Monoclinic Hf2N2AtBr from first principles

Hf2N2AtBr was modelled from HfNAt (Pmmn; itself a constructed crystal) by replacing 50% of the At by Br in an ordered pattern.

Structure relaxed by r2SCAN+D3(BJ) in our DFT code. Relaxed separately: the hybrid HSE06+D3(BJ) (our DFT code) and rVV10 (our DFT code).

Computing times, on virtual CPUs of a shared AMD EPYC server
Method | k-points | One run
r2SCAN+D3(BJ) (our DFT code) | 5×5×5 | 2 min on 2 CPUs
r2SCAN+D3(BJ) (VASP) | 5×5×5 | not given
rVV10 (our DFT code) | 5×5×5 | 1.8 min on 2 CPUs
LAK (VASP) | 5×5×5 | not given
DD-PBE0 (VASP) | 3×3×3 | not given
HSE06+D3(BJ) (our DFT code) | 3×3×3 | 88 s on 4 CPUs
One run is the wall time to compute the 12-atom cell from scratch, at fixed geometry with those k-points, plus any analysis of its bands, orbitals and charges, which differs between methods. One run of DD-PBE0 (VASP) leaves out the run for its permittivity. Semilocal runs correct the energies, forces and stresses of HSE06+D3(BJ) (our DFT code) for a coarse k-mesh, and a single run's time leaves them out.

The formation energy's elemental references include the Br2 molecule. Spin-orbit coupling splits the 6p bands of At by 2 eV or more, so the gaps, masses and densities of states of a method without it are rough. HSE06+D3(BJ) (our DFT code): In tests on layered crystals, this functional made a layer's own lattice about 1% too small, and put the layers about 3% too close. The HSE06+D3(BJ) k-mesh is coarse, which can put its gap about 0.05 eV off.

Band gap (eV): r2SCAN+D3(BJ) gives 2.31, HSE06+D3(BJ) gives 2.88, rVV10 gives 1.90
Formation energy (eV/atom): r2SCAN+D3(BJ) gives −1.846, HSE06+D3(BJ) gives −1.765, rVV10 gives −1.623
Volume per atom (Å³): r2SCAN+D3(BJ) gives 23.62, HSE06+D3(BJ) gives 22.63, rVV10 gives 24.00
Bulk modulus (GPa): HSE06+D3(BJ) gives 47, rVV10 gives 42

In r2SCAN+D3(BJ) the gap is direct in this ordered cell; the valence edge is mainly At p and N p; the conduction edge is mainly Hf d.

At 0 K, r2SCAN+D3(BJ) finds no imaginary vibration at the zone centre. Its r2SCAN+D3(BJ) energy of mixing from HfNAt and HfNBr in the Pmmn structure is −6 meV/atom.

The crystal is monoclinic, C2/c (No. 15), with a = 7.290 Å, b = 19.002 Å, c = 5.476 Å, β = 131.6°. Its sites are N 4e (0, 0.5132, 1/4), 4e (0, 0.0153, 1/4); Hf 8f (0.251, 0.4555, 0.249); Br 4e (0, 0.1526, 3/4); At 4e (0, 0.3288, 1/4).